Relaxed point defects in PbZn7Mg24O32 (Pm-3m)

Each is one defect in a periodic cell, named by the atoms that it adds and removes. Nearby atoms may have rearranged, and its site needn't be the most stable one. Unless it was free, the lattice is the bulk crystal's, which may come from another functional.

Zn in place of one O atom (Mg48O63Pb2Zn15, charge -4), loosely relaxed in r2SCAN:
128
Lattice="8.5446 8.5446 0 8.5446 0 -8.5446 0 8.5446 -8.5446" pbc="T T T"
Mg 6.422 8.546 -14.957
O 14.953 14.949 -14.952
Mg 8.579 10.699 -14.935
Mg 10.692 12.838 -14.914
Mg 14.942 12.828 -14.949
O 12.826 12.853 -14.914
Mg 12.842 14.947 -14.948
Mg 10.675 8.556 -14.759
O 10.686 10.824 -14.808
O 8.485 8.551 -14.634
O 12.825 14.913 -12.853
O 8.533 6.349 -12.796
O 6.384 8.544 -12.839
Zn 8.522 8.545 -12.765
O 10.708 8.546 -12.753
Zn 12.842 8.547 -12.76
O 8.533 10.743 -12.795
Mg 10.693 10.724 -12.796
O 12.826 10.722 -12.785
Mg 14.942 10.688 -12.807
O 10.69 12.819 -12.819
Zn 12.821 12.818 -12.819
O 14.942 12.819 -12.818
Zn 17.085 12.817 -12.819
Mg 10.692 14.914 -12.84
Mg 14.942 14.948 -12.83
O 4.345 8.544 -10.921
O 8.519 8.548 -10.851
Mg 6.348 8.546 -10.782
O 10.684 14.813 -10.825
O 8.532 4.294 -10.743
Mg 8.522 6.341 -10.748
O 6.42 6.411 -10.68
O 10.661 6.429 -10.664
Mg 10.741 8.547 -10.738
O 12.806 8.544 -10.741
O 6.418 10.68 -10.681
Mg 8.523 10.744 -10.748
O 10.665 10.665 -10.666
Mg 12.842 10.689 -10.69
O 14.949 10.685 -10.688
O 8.532 12.792 -10.742
Mg 10.692 12.798 -10.723
O 12.825 12.786 -10.722
Mg 14.942 12.804 -10.689
Mg 8.579 14.932 -10.7
Mg 12.767 14.977 -10.661
Zn 2.384 8.556 -8.551
Mg 6.416 2.132 -8.547
Mg 10.68 2.338 -8.546
O 8.473 2.44 -8.547
O 6.382 4.249 -8.547
Zn 8.521 4.313 -8.547
O 10.697 4.34 -8.546
Zn 12.842 4.335 -8.548
O 4.349 6.178 -8.546
O 8.513 6.23 -8.547
Mg 6.354 6.302 -8.546
Mg 10.737 6.352 -8.547
O 12.804 6.35 -8.546
Pb 0.125 8.536 -8.546
Zn 4.433 8.52 -8.535
Pb 8.562 8.536 -8.545
Zn 12.777 8.542 -8.546
O 14.623 8.546 -8.547
O 6.302 8.558 -8.548
O 10.893 8.553 -8.548
Mg 10.743 10.735 -8.546
O 12.807 10.74 -8.547
Mg 6.346 10.776 -8.546
O 8.524 10.842 -8.547
O 4.344 10.925 -8.546
O 6.386 12.834 -8.546
Zn 8.52 12.754 -8.547
O 10.716 12.75 -8.547
Zn 12.842 12.761 -8.547
O 8.492 14.62 -8.547
Mg 10.672 14.758 -8.545
Mg 6.426 14.956 -8.547
Mg 4.297 2.144 -6.403
O 6.405 2.14 -6.404
O 4.281 4.241 -6.371
Mg 2.148 4.252 -6.371
Mg 6.397 4.259 -6.404
O 8.532 4.293 -6.351
Mg 0.035 6.388 -6.392
Mg 4.224 6.43 -6.429
O 6.42 6.411 -6.412
O 10.661 6.427 -6.43
Mg 10.74 8.546 -6.356
O 12.806 8.544 -6.352
Mg 4.224 10.66 -6.436
O 6.418 10.681 -6.41
O 10.664 10.664 -6.427
O 8.533 12.792 -6.351
O 2.14 6.268 -6.274
Mg 8.522 6.341 -6.345
Mg 6.352 8.547 -6.308
Mg 8.523 10.745 -6.344
O 4.347 8.546 -6.175
O 8.517 8.549 -6.24
Mg 6.396 2.142 -4.285
Mg 2.148 2.179 -4.295
O 4.281 2.177 -4.308
O 2.146 4.276 -4.276
Zn 4.275 4.272 -4.273
O 6.397 4.274 -4.275
Zn 8.539 4.272 -4.274
O 8.532 6.348 -4.297
Mg 2.147 6.371 -4.257
Mg 6.398 6.403 -4.262
O 6.383 8.544 -4.253
Zn 8.522 8.544 -4.326
O 10.705 8.545 -4.343
Zn 12.842 8.546 -4.334
O 8.533 10.743 -4.298
O 4.28 6.37 -4.241
O 8.482 8.549 -2.455
O 2.141 2.282 -2.282
Mg 10.676 8.547 -2.339
Mg 0.035 2.153 -2.158
Mg 2.147 4.295 -2.18
O 4.281 4.308 -2.179
Mg 4.222 2.11 -2.111
Mg 6.396 4.282 -2.144
Mg 4.297 6.402 -2.146
O 6.407 6.403 -2.141
Mg 6.421 8.545 -2.135

Zn in place of one O atom (Mg48O63Pb2Zn15, charge +3, atomic moments summing to 0.9 μB), loosely relaxed in r2SCAN:
128
Lattice="8.5446 8.5446 0 8.5446 0 -8.5446 0 8.5446 -8.5446" pbc="T T T"
O 10.696 10.651 -14.983
Mg 12.835 14.957 -14.96
O 14.969 14.959 -14.952
Mg 8.516 6.349 -14.862
Mg 6.406 8.549 -14.929
Mg 14.941 12.839 -14.938
O 12.803 12.853 -14.936
O 8.558 8.542 -14.798
Mg 12.801 10.832 -14.805
Mg 10.724 8.535 -14.732
O 12.798 14.934 -12.852
O 8.536 6.38 -12.81
Mg 10.679 6.386 -12.784
O 6.371 8.543 -12.825
Zn 8.515 8.545 -12.804
O 10.701 8.54 -12.756
O 8.547 10.706 -12.818
Mg 10.669 10.687 -12.773
O 12.802 10.701 -12.784
Mg 14.941 10.697 -12.798
O 10.68 12.828 -12.808
Zn 12.81 12.816 -12.82
O 14.932 12.817 -12.82
Zn 17.068 12.819 -12.817
Mg 14.953 14.949 -12.837
Zn 12.828 8.537 -12.727
O 4.192 8.528 -10.83
O 8.506 8.537 -10.836
Mg 12.884 14.802 -10.835
Mg 8.514 2.231 -10.743
O 8.537 4.282 -10.716
Mg 10.679 4.307 -10.705
O 6.375 6.4 -10.691
Mg 8.521 6.355 -10.736
O 10.672 6.42 -10.672
Mg 6.307 8.539 -10.742
Mg 10.733 8.536 -10.708
O 12.848 8.543 -10.669
O 6.386 10.677 -10.674
Mg 8.528 10.718 -10.745
O 10.669 10.65 -10.669
Mg 12.833 10.677 -10.68
O 14.968 10.684 -10.678
Mg 10.678 12.74 -10.694
O 8.556 12.817 -10.705
O 12.797 12.785 -10.705
Mg 14.952 12.799 -10.686
O 10.689 15.042 -10.596
Zn 3.171 7.797 -9.295
Mg 10.721 2.361 -8.553
O 10.707 4.336 -8.551
Zn 12.828 4.364 -8.554
O 4.19 6.259 -8.564
Mg 6.307 6.35 -8.55
O 8.503 6.258 -8.552
Mg 10.736 6.382 -8.557
O 6.204 8.521 -8.568
Pb 8.508 8.532 -8.565
O 15.031 8.542 -8.552
Mg 6.393 10.813 -8.566
O 4.264 10.859 -8.552
Zn 8.477 12.78 -8.552
Mg 6.405 2.166 -8.542
O 8.553 2.293 -8.55
O 6.367 4.269 -8.547
Zn 8.514 4.288 -8.546
O 12.85 6.424 -8.548
O 10.832 8.54 -8.547
Zn 12.884 8.543 -8.55
Pb 0.304 8.551 -8.54
Mg 10.738 10.672 -8.546
O 12.85 10.661 -8.549
O 8.498 10.823 -8.547
O 10.682 12.674 -8.543
Zn 12.828 12.737 -8.545
O 6.381 12.846 -8.547
O 8.529 14.78 -8.531
Mg 6.403 14.934 -8.545
Mg 10.547 14.547 -8.385
Zn 4.443 9.027 -8.063
Mg 4.297 2.132 -6.413
O 6.426 2.134 -6.412
Mg 8.539 2.198 -6.35
O 4.252 4.256 -6.399
Mg 6.391 4.266 -6.403
O 8.547 4.274 -6.381
Mg 10.669 4.317 -6.404
Mg 8.527 6.346 -6.373
O 2.111 6.404 -6.408
Mg 4.259 6.367 -6.378
O 6.385 6.415 -6.412
O 10.67 6.42 -6.442
Mg 10.74 8.543 -6.417
O 12.853 8.542 -6.43
O 6.369 10.674 -6.418
Mg 8.525 10.729 -6.363
O 10.671 10.66 -6.429
Mg 10.683 12.738 -6.353
O 8.54 12.809 -6.385
Mg 6.393 8.524 -6.281
O 8.498 8.542 -6.275
O 4.262 8.538 -6.231
Mg 10.678 6.398 -4.352
O 10.685 8.548 -4.416
Zn 12.828 8.546 -4.353
Mg 10.683 10.736 -4.351
O 4.253 2.144 -4.289
Mg 6.392 2.144 -4.28
O 2.133 4.27 -4.275
Zn 4.276 4.273 -4.273
O 6.396 4.27 -4.275
Zn 8.529 4.27 -4.278
O 4.259 6.393 -4.262
Mg 6.383 6.384 -4.264
O 8.555 6.387 -4.274
Zn 8.474 8.54 -4.315
O 8.54 10.706 -4.283
O 6.38 8.545 -4.249
Mg 10.544 8.705 -2.543
O 8.526 8.561 -2.312
Mg 4.258 2.167 -2.179
O 4.26 4.283 -2.152
Mg 6.384 4.283 -2.163
Mg 8.52 6.344 -2.203
Mg 6.402 8.546 -2.161
O 2.11 2.137 -2.138
Mg 4.284 6.403 -2.142
O 6.425 6.408 -2.137

Zn in place of one O atom (Mg48O63Pb2Zn15, charge +1, atomic moments summing to 0.7 μB), relaxed in r2SCAN:
128
Lattice="8.5446 8.5446 0 8.5446 0 -8.5446 0 8.5446 -8.5446" pbc="T T T"
O 10.708 10.678 -14.959
Mg 12.831 14.964 -14.952
Mg 8.529 6.358 -14.873
Mg 6.404 8.543 -14.935
O 12.816 12.87 -14.915
Mg 14.953 12.852 -14.933
O 14.969 14.963 -14.949
O 8.574 8.531 -14.763
Mg 10.769 8.55 -14.769
Mg 12.813 10.858 -14.778
O 8.538 6.363 -12.809
O 6.347 8.543 -12.82
Zn 8.519 8.537 -12.814
O 10.723 8.539 -12.772
O 8.538 10.709 -12.828
Mg 10.671 10.682 -12.791
O 12.816 10.722 -12.766
Mg 14.952 10.702 -12.785
O 10.681 12.787 -12.85
Zn 12.813 12.843 -12.794
O 14.933 12.824 -12.812
Zn 17.071 12.819 -12.816
O 12.8 14.938 -12.843
Mg 14.936 14.954 -12.818
Zn 12.842 8.542 -12.714
O 8.502 8.538 -10.88
O 4.153 8.507 -10.788
Mg 8.521 10.705 -10.753
O 10.636 14.856 -10.783
Mg 12.779 14.882 -10.753
Mg 8.528 2.218 -10.733
O 8.538 4.282 -10.73
Mg 10.681 4.296 -10.703
O 6.364 6.412 -10.68
Mg 8.519 6.358 -10.734
O 10.672 6.419 -10.672
Mg 6.291 8.535 -10.725
Mg 10.739 8.536 -10.718
O 12.844 8.54 -10.694
O 10.664 10.65 -10.68
O 6.378 10.669 -10.679
Mg 12.831 10.684 -10.673
O 14.969 10.686 -10.672
O 8.523 12.785 -10.735
Mg 10.668 12.753 -10.736
O 12.8 12.793 -10.701
Mg 14.936 12.818 -10.681
Zn 3.036 8.039 -9.048
O 8.567 2.334 -8.556
Zn 8.518 4.279 -8.554
O 10.722 4.321 -8.552
O 8.499 6.213 -8.554
O 4.155 6.299 -8.584
Mg 6.291 6.365 -8.556
Mg 10.74 6.374 -8.556
O 12.844 6.398 -8.551
Pb 0.278 8.528 -8.571
Pb 8.558 8.528 -8.564
O 10.915 8.542 -8.552
O 14.892 8.528 -8.558
Mg 10.742 10.674 -8.553
O 12.845 10.692 -8.55
Mg 6.424 10.837 -8.567
O 10.69 12.674 -8.552
Zn 8.489 12.788 -8.562
Zn 12.816 12.765 -8.553
Mg 6.405 2.158 -8.547
Mg 10.765 2.324 -8.54
O 6.348 4.272 -8.547
Zn 12.841 4.378 -8.55
O 6.252 8.542 -8.548
Zn 12.889 8.546 -8.547
O 4.327 10.931 -8.549
O 8.502 10.854 -8.544
O 6.391 12.866 -8.547
Mg 10.561 14.563 -8.495
O 8.521 14.752 -8.546
Zn 4.538 9.092 -8
Mg 4.289 2.129 -6.416
O 6.421 2.126 -6.418
Mg 8.544 2.18 -6.368
O 4.254 4.258 -6.402
Mg 6.389 4.262 -6.412
O 8.538 4.264 -6.379
Mg 10.67 4.302 -6.409
Mg 8.519 6.339 -6.386
O 2.116 6.397 -6.422
Mg 4.25 6.382 -6.4
O 6.377 6.41 -6.421
O 10.663 6.412 -6.443
Mg 10.743 8.539 -6.418
O 12.845 8.541 -6.399
O 6.382 10.69 -6.403
Mg 8.532 10.731 -6.361
O 10.67 10.663 -6.427
O 8.544 12.813 -6.371
Mg 10.683 12.759 -6.372
Mg 6.423 8.523 -6.255
O 4.331 8.542 -6.161
O 8.5 8.548 -6.24
O 10.689 8.54 -4.418
O 4.253 2.14 -4.286
Mg 6.389 2.133 -4.284
O 2.141 4.266 -4.278
Zn 4.27 4.268 -4.277
O 6.381 4.259 -4.286
Zn 8.523 4.255 -4.291
Mg 2.137 6.388 -4.251
O 4.259 6.378 -4.265
Mg 6.38 6.378 -4.271
O 8.522 6.356 -4.308
Mg 10.667 6.355 -4.34
Zn 8.488 8.529 -4.307
Zn 12.816 8.538 -4.325
O 8.544 10.72 -4.278
Mg 10.682 10.716 -4.331
O 6.39 8.545 -4.227
Mg 10.559 8.589 -2.528
O 8.518 8.539 -2.345
Mg 4.248 2.146 -2.163
O 4.258 4.28 -2.168
Mg 6.38 4.276 -2.169
Mg 8.53 6.316 -2.233
Mg 6.403 8.538 -2.152
O 2.113 2.119 -2.144
Mg 4.282 6.399 -2.148
O 6.417 6.397 -2.149
Mg 6.403 6.396 -0.007

Zn in place of one O atom (Mg48O63Pb2Zn15, charge -1, atomic moments summing to 1.9 μB), loosely relaxed in r2SCAN:
128
Lattice="8.5446 8.5446 0 8.5446 0 -8.5446 0 8.5446 -8.5446" pbc="T T T"
Mg 12.8 10.682 -14.955
Mg 12.832 14.942 -14.95
O 14.958 14.948 -14.957
Mg 6.375 8.541 -14.913
Mg 8.557 10.73 -14.906
O 10.68 10.756 -14.88
Mg 10.692 12.836 -14.922
O 12.822 12.831 -14.932
Mg 14.943 12.818 -14.945
O 8.512 8.542 -14.72
Mg 10.706 8.544 -14.717
O 8.54 6.357 -12.811
O 6.381 8.541 -12.837
Zn 8.517 8.54 -12.802
O 10.718 8.541 -12.755
Zn 12.84 8.541 -12.786
O 8.541 10.726 -12.811
Mg 10.693 10.714 -12.801
O 12.822 10.704 -12.805
Mg 14.943 10.69 -12.818
O 10.694 12.813 -12.823
Zn 12.823 12.814 -12.821
O 14.941 12.813 -12.822
Mg 10.693 14.912 -12.845
O 12.821 14.923 -12.84
Mg 14.942 14.937 -12.825
O 8.529 8.541 -10.87
O 4.315 8.542 -10.843
Mg 6.362 8.541 -10.772
O 10.68 14.87 -10.766
O 8.54 4.28 -10.736
Mg 8.534 6.347 -10.744
O 6.414 6.406 -10.685
O 10.675 6.416 -10.676
Mg 10.744 8.542 -10.733
O 12.823 8.541 -10.731
O 6.415 10.676 -10.685
Mg 8.536 10.734 -10.745
O 10.676 10.667 -10.676
Mg 12.833 10.686 -10.694
O 14.958 10.678 -10.687
O 8.54 12.802 -10.735
Mg 10.693 12.791 -10.724
O 12.822 12.796 -10.714
Mg 14.943 12.81 -10.699
Mg 8.559 14.897 -10.739
Mg 12.798 14.952 -10.684
Zn 8.517 4.289 -8.551
O 10.714 4.337 -8.55
Zn 12.84 4.305 -8.55
O 8.526 6.221 -8.551
Mg 6.363 6.319 -8.55
Mg 10.743 6.359 -8.55
Zn 2.331 8.539 -8.557
O 6.298 8.538 -8.553
Pb 8.578 8.54 -8.551
O 10.899 8.545 -8.55
Zn 12.811 8.539 -8.552
Pb 17.054 8.542 -8.552
Mg 10.746 10.722 -8.55
Mg 6.37 10.766 -8.55
O 8.53 10.86 -8.55
O 10.717 12.743 -8.551
Zn 8.521 12.791 -8.552
Zn 12.842 12.777 -8.55
Mg 10.711 14.704 -8.55
Mg 6.375 2.178 -8.55
O 8.507 2.37 -8.548
Mg 10.705 2.376 -8.548
O 6.382 4.255 -8.55
O 4.316 6.25 -8.549
O 12.822 6.359 -8.55
O 14.706 8.537 -8.547
Zn 4.44 8.555 -8.525
O 12.824 10.723 -8.55
O 4.321 10.829 -8.548
O 6.379 12.828 -8.55
O 8.511 14.709 -8.55
Mg 6.374 14.903 -8.55
Mg 4.288 2.141 -6.405
O 6.413 2.133 -6.412
Mg 2.149 4.247 -6.378
O 4.277 4.251 -6.386
Mg 6.398 4.265 -6.401
O 8.54 4.28 -6.364
Mg 8.535 6.346 -6.357
Mg 0.014 6.352 -6.363
Mg 4.253 6.403 -6.413
O 6.415 6.406 -6.415
O 10.675 6.416 -6.426
Mg 10.745 8.542 -6.371
O 12.823 8.542 -6.368
O 6.416 10.676 -6.415
Mg 8.536 10.736 -6.356
O 10.675 10.667 -6.425
O 8.541 12.802 -6.366
O 2.136 6.327 -6.336
O 4.322 8.543 -6.263
Mg 6.37 8.541 -6.324
O 8.527 8.542 -6.232
Mg 6.398 2.145 -4.281
Mg 2.148 2.17 -4.301
O 4.277 2.159 -4.295
O 2.15 4.269 -4.278
Zn 4.278 4.269 -4.277
O 6.396 4.269 -4.277
Zn 8.538 4.268 -4.278
Mg 2.148 6.369 -4.257
O 4.277 6.379 -4.261
Mg 6.398 6.392 -4.274
O 8.54 6.356 -4.29
O 6.38 8.541 -4.263
Zn 8.522 8.54 -4.3
O 10.712 8.541 -4.35
Zn 12.841 8.541 -4.315
O 8.541 10.726 -4.29
Zn 8.538 12.814 -4.278
O 8.508 8.541 -2.381
Mg 10.711 8.541 -2.39
Mg 0.014 2.184 -2.195
O 2.135 2.212 -2.221
Mg 2.147 4.29 -2.179
O 4.277 4.286 -2.167
Mg 6.398 4.272 -2.154
Mg 6.375 8.54 -2.189
Mg 4.253 2.132 -2.142
Mg 4.287 6.397 -2.149
O 6.412 6.404 -2.142

Zn in place of one O atom (Mg48O63Pb2Zn15, charge -3, atomic moments summing to 0.6 μB), loosely relaxed in r2SCAN:
128
Lattice="8.5446 8.5446 0 8.5446 0 -8.5446 0 8.5446 -8.5446" pbc="T T T"
Mg 12.835 14.942 -14.952
O 14.961 14.95 -14.958
Mg 8.57 10.715 -14.918
Mg 12.793 10.689 -14.949
O 10.69 10.768 -14.868
Mg 10.692 12.823 -14.931
O 12.825 12.842 -14.916
Mg 14.947 12.829 -14.949
Mg 10.699 8.511 -14.763
O 8.517 8.574 -14.667
O 12.82 14.911 -12.853
O 8.531 6.353 -12.805
O 6.393 8.54 -12.846
Zn 8.522 8.54 -12.782
O 10.713 8.536 -12.766
Zn 12.845 8.539 -12.767
O 8.541 10.737 -12.804
Mg 10.693 10.706 -12.812
O 12.825 10.719 -12.796
Mg 14.946 10.688 -12.806
O 10.691 12.809 -12.828
Zn 12.822 12.822 -12.814
O 14.944 12.817 -12.82
Mg 10.694 14.915 -12.838
Mg 14.938 14.946 -12.828
O 4.327 8.543 -10.924
O 8.523 8.544 -10.861
Mg 6.34 8.542 -10.777
O 12.805 8.541 -10.751
Mg 8.53 10.736 -10.752
O 10.681 14.845 -10.789
O 8.531 4.285 -10.739
Mg 8.522 6.342 -10.747
Mg 4.224 6.443 -10.651
O 6.412 6.408 -10.683
O 10.664 6.42 -10.672
Mg 10.737 8.542 -10.745
O 6.418 10.678 -10.686
O 10.668 10.661 -10.676
Mg 12.835 10.684 -10.694
O 14.957 10.68 -10.687
O 8.539 12.79 -10.747
Mg 10.694 12.798 -10.722
O 12.82 12.785 -10.724
Mg 14.938 12.807 -10.691
Mg 8.574 14.909 -10.725
Mg 10.702 2.331 -8.586
O 6.39 4.243 -8.55
Zn 8.52 4.298 -8.551
O 10.704 4.325 -8.556
Zn 12.846 4.326 -8.555
O 8.517 6.222 -8.551
Mg 6.342 6.31 -8.551
Mg 10.735 6.345 -8.551
O 12.805 6.34 -8.55
Zn 2.386 8.518 -8.588
O 6.301 8.545 -8.557
Pb 8.562 8.533 -8.55
O 10.885 8.548 -8.551
Zn 12.769 8.536 -8.553
O 14.612 8.533 -8.561
Mg 10.739 10.727 -8.552
O 12.809 10.738 -8.55
O 8.522 10.848 -8.55
Zn 8.524 12.772 -8.556
Zn 12.844 12.756 -8.554
O 8.505 14.658 -8.585
O 8.509 2.409 -8.526
O 4.327 6.175 -8.547
Pb 0.077 8.536 -8.544
Mg 14.953 10.676 -8.55
Mg 6.369 10.785 -8.55
O 4.353 10.904 -8.536
O 10.706 12.741 -8.546
O 6.395 12.839 -8.549
Mg 10.688 14.725 -8.502
Zn 4.442 8.623 -8.444
Mg 4.296 2.139 -6.408
O 6.411 2.133 -6.412
Mg 2.149 4.239 -6.369
O 4.283 4.237 -6.376
Mg 6.399 4.256 -6.408
O 8.54 4.284 -6.355
Mg 8.529 6.337 -6.353
Mg 0.028 6.378 -6.383
Mg 4.24 6.411 -6.431
O 6.418 6.405 -6.415
O 10.664 6.417 -6.432
Mg 10.737 8.54 -6.364
O 12.808 8.541 -6.354
Mg 14.958 8.542 -6.415
O 6.422 10.682 -6.409
O 10.664 10.662 -6.43
O 8.533 12.799 -6.362
O 2.14 6.264 -6.28
Mg 6.373 8.542 -6.3
Mg 8.526 10.741 -6.349
O 8.515 8.544 -6.236
O 4.356 8.553 -6.192
O 10.697 8.546 -4.351
Mg 6.398 2.138 -4.288
Mg 2.149 2.182 -4.31
O 4.284 2.173 -4.312
O 2.143 4.271 -4.28
Zn 4.281 4.268 -4.278
O 6.402 4.268 -4.28
Zn 8.541 4.268 -4.278
O 8.538 6.344 -4.298
Mg 2.148 6.362 -4.256
O 4.282 6.368 -4.252
Mg 6.398 6.394 -4.267
Zn 8.525 8.535 -4.311
Zn 12.844 8.54 -4.339
O 8.533 10.731 -4.292
Zn 8.537 12.815 -4.276
O 6.391 8.541 -4.249
O 8.497 8.514 -2.422
Mg 10.689 8.596 -2.37
O 2.141 2.273 -2.289
Mg 0.028 2.161 -2.168
Mg 2.148 4.293 -2.187
O 4.283 4.297 -2.181
Mg 6.398 4.278 -2.152
Mg 4.239 2.112 -2.132
Mg 4.293 6.397 -2.15
O 6.407 6.397 -2.148
Mg 6.406 8.537 -2.144
Mg 6.41 6.402 -0.01

Pb in place of one O atom (Mg48O63Pb3Zn14, charge +2), loosely relaxed in r2SCAN:
128
Lattice="8.5446 8.5446 0 8.5446 0 -8.5446 0 8.5446 -8.5446" pbc="T T T"
Mg 8.561 10.749 -14.893
O 10.68 10.749 -14.894
Mg 12.798 10.699 -14.93
O 12.724 12.823 -14.881
O 14.953 14.94 -14.945
O 8.57 8.562 -14.738
Mg 6.419 6.409 -12.819
O 8.539 6.357 -12.82
O 10.74 8.419 -12.804
O 6.358 8.537 -12.82
Zn 8.516 8.48 -12.815
O 12.89 10.59 -12.786
O 8.636 10.789 -12.816
Pb 10.699 12.84 -12.839
O 15.024 12.807 -12.812
O 12.724 14.875 -12.828
Mg 10.762 10.312 -12.713
Zn 13.146 12.692 -12.7
O 8.543 8.552 -10.896
O 8.64 12.812 -10.791
Mg 8.559 14.889 -10.756
O 10.679 14.885 -10.751
O 8.542 4.27 -10.732
O 6.392 6.408 -10.7
Mg 8.534 6.355 -10.746
O 10.677 6.405 -10.69
O 4.26 8.54 -10.747
Mg 6.344 8.545 -10.735
Mg 10.754 8.476 -10.675
O 12.835 8.504 -10.708
O 6.419 10.693 -10.694
Mg 8.564 10.734 -10.738
O 14.986 10.657 -10.659
Mg 12.797 14.927 -10.704
Mg 6.445 4.263 -10.634
O 10.705 10.576 -10.578
Mg 12.856 10.633 -10.636
O 12.89 12.784 -10.593
Mg 10.761 12.706 -10.309
O 10.725 4.289 -8.683
Zn 8.473 4.275 -8.616
O 8.529 6.226 -8.59
O 4.254 6.367 -8.553
Mg 6.336 6.375 -8.564
Mg 10.734 6.419 -8.619
O 2.331 8.552 -8.556
O 6.204 8.557 -8.562
Pb 8.517 8.558 -8.564
O 8.546 10.897 -8.555
O 8.568 14.736 -8.567
Mg 6.367 2.17 -8.529
O 8.589 2.326 -8.542
Zn 4.317 4.264 -8.481
O 6.375 4.268 -8.541
O 12.814 6.342 -8.545
Mg 2.193 6.364 -8.497
Mg 14.891 6.354 -8.543
Zn 4.272 8.542 -8.546
O 10.886 8.545 -8.546
Zn 12.829 8.526 -8.53
O 14.762 8.523 -8.527
Pb 17.083 8.545 -8.545
O 4.26 10.742 -8.544
Mg 6.343 10.733 -8.547
Mg 10.755 10.671 -8.478
O 12.836 10.704 -8.507
O 6.358 12.817 -8.54
Zn 8.516 12.814 -8.485
O 10.742 12.801 -8.419
Mg 10.578 4.378 -6.804
O 8.464 4.298 -6.462
O 10.634 6.525 -6.527
Mg 4.285 2.147 -6.385
O 6.426 2.129 -6.395
Mg 2.15 4.27 -6.38
O 4.28 4.275 -6.385
Mg 6.361 4.28 -6.45
O 2.131 6.407 -6.408
Mg 4.269 6.401 -6.404
O 6.386 6.428 -6.432
Mg 8.498 6.401 -6.406
Mg 12.789 6.398 -6.401
Mg 2.191 8.496 -6.368
O 4.253 8.55 -6.372
Mg 14.892 8.538 -6.356
Mg 6.334 8.56 -6.377
Mg 10.735 8.618 -6.423
O 6.396 10.695 -6.411
Mg 8.536 10.743 -6.357
O 10.679 10.689 -6.408
Mg 6.417 12.814 -6.414
O 8.539 12.817 -6.36
Mg 0.007 6.343 -6.345
O 12.815 8.542 -6.346
O 8.531 8.587 -6.228
Zn 8.214 4.353 -4.356
Mg 10.573 6.807 -4.387
Zn 4.28 0.047 -4.276
Mg 6.368 2.127 -4.273
Mg 2.144 2.172 -4.278
O 4.279 2.167 -4.276
Zn 0.031 4.27 -4.272
O 2.149 4.276 -4.279
Zn 4.246 4.274 -4.276
O 6.322 4.276 -4.278
Mg 2.15 6.379 -4.271
O 4.279 6.383 -4.278
Mg 6.361 6.447 -4.284
O 8.461 6.462 -4.304
Zn 4.316 8.478 -4.267
O 6.374 8.539 -4.272
Zn 8.472 8.614 -4.276
O 10.725 8.683 -4.292
Mg 6.445 10.63 -4.265
O 8.541 10.729 -4.272
O 8.587 8.539 -2.326
Mg 2.194 0.058 -2.182
Mg 0.016 2.187 -2.189
Mg 4.27 2.157 -2.16
Mg 2.144 4.275 -2.175
O 4.279 4.273 -2.168
Mg 4.283 6.382 -2.15
Mg 6.366 8.525 -2.173
O 2.141 2.146 -2.147
Mg 6.369 4.272 -2.13
O 6.423 6.391 -2.133
Mg 2.193 2.177 -0.06
Zn 4.281 4.272 -0.048
